Relaxed crystal structures

Zr2CH2 (P-3m1), relaxed in optB86b-vdW:
{"group": "P-3m1", "cell": {"a": 3.345, "c": 5.484}, "sites": [["C", "1a", 0, 0, 0], ["Zr", "2d", "1/3", "2/3", 0.233], ["H", "2d", "1/3", "2/3", 0.6129]]}

Ti2CH2 (P-3m1), relaxed in optB86b-vdW:
{"group": "P-3m1", "cell": {"a": 3.079, "c": 5.032}, "sites": [["C", "1a", 0, 0, 0], ["Ti", "2d", "1/3", "2/3", 0.2324], ["H", "2d", "1/3", "2/3", 0.6121]]}

TiBe2C2 (P-3m1), relaxed in optB86b-vdW:
{"group": "P-3m1", "cell": {"a": 3.048, "c": 5.039}, "sites": [["Ti", "1a", 0, 0, 0], ["C", "2d", "1/3", "2/3", 0.2583], ["Be", "2d", "1/3", "2/3", 0.6321]]}

ScBe2C2 (P-3m1), relaxed in optB86b-vdW:
{"group": "P-3m1", "cell": {"a": 3.141, "c": 5.296}, "sites": [["Sc", "1a", 0, 0, 0], ["C", "2d", "1/3", "2/3", 0.2733], ["Be", "2d", "1/3", "2/3", 0.6207]]}

LiB2C2 (P-3m1), relaxed in optB86b-vdW:
{"group": "P-3m1", "cell": {"a": 2.715, "c": 6.442}, "sites": [["Li", "1a", 0, 0, 0], ["C", "2d", "1/3", "2/3", 0.2656], ["B", "2d", "1/3", "2/3", 0.7243]]}

Ti2CH2 (P-3m1), relaxed in optB86b-vdW:
{"group": "P-3m1", "cell": {"a": 3.079, "c": 10.07}, "sites": [["Ti", "1a", 0, 0, 0], ["Ti", "2d", "1/3", "2/3", 0.2377], ["Ti", "1b", 0, 0, 0.5], ["C", "2d", "1/3", "2/3", 0.8744], ["H", "2d", "1/3", "2/3", 0.4334], ["H", "2c", 0, 0, 0.3147]]}

Ti2CH2 (P3m1), relaxed in optB86b-vdW:
{"group": "P3m1", "cell": {"a": 3.052, "c": 5.037}, "sites": [["C", "1a", 0, 0, 0], ["Ti", "1b", "1/3", "2/3", 0.2443], ["Ti", "1c", "2/3", "1/3", 0.7728], ["H", "1b", "1/3", "2/3", 0.6201], ["H", "1a", 0, 0, 0.4505]]}
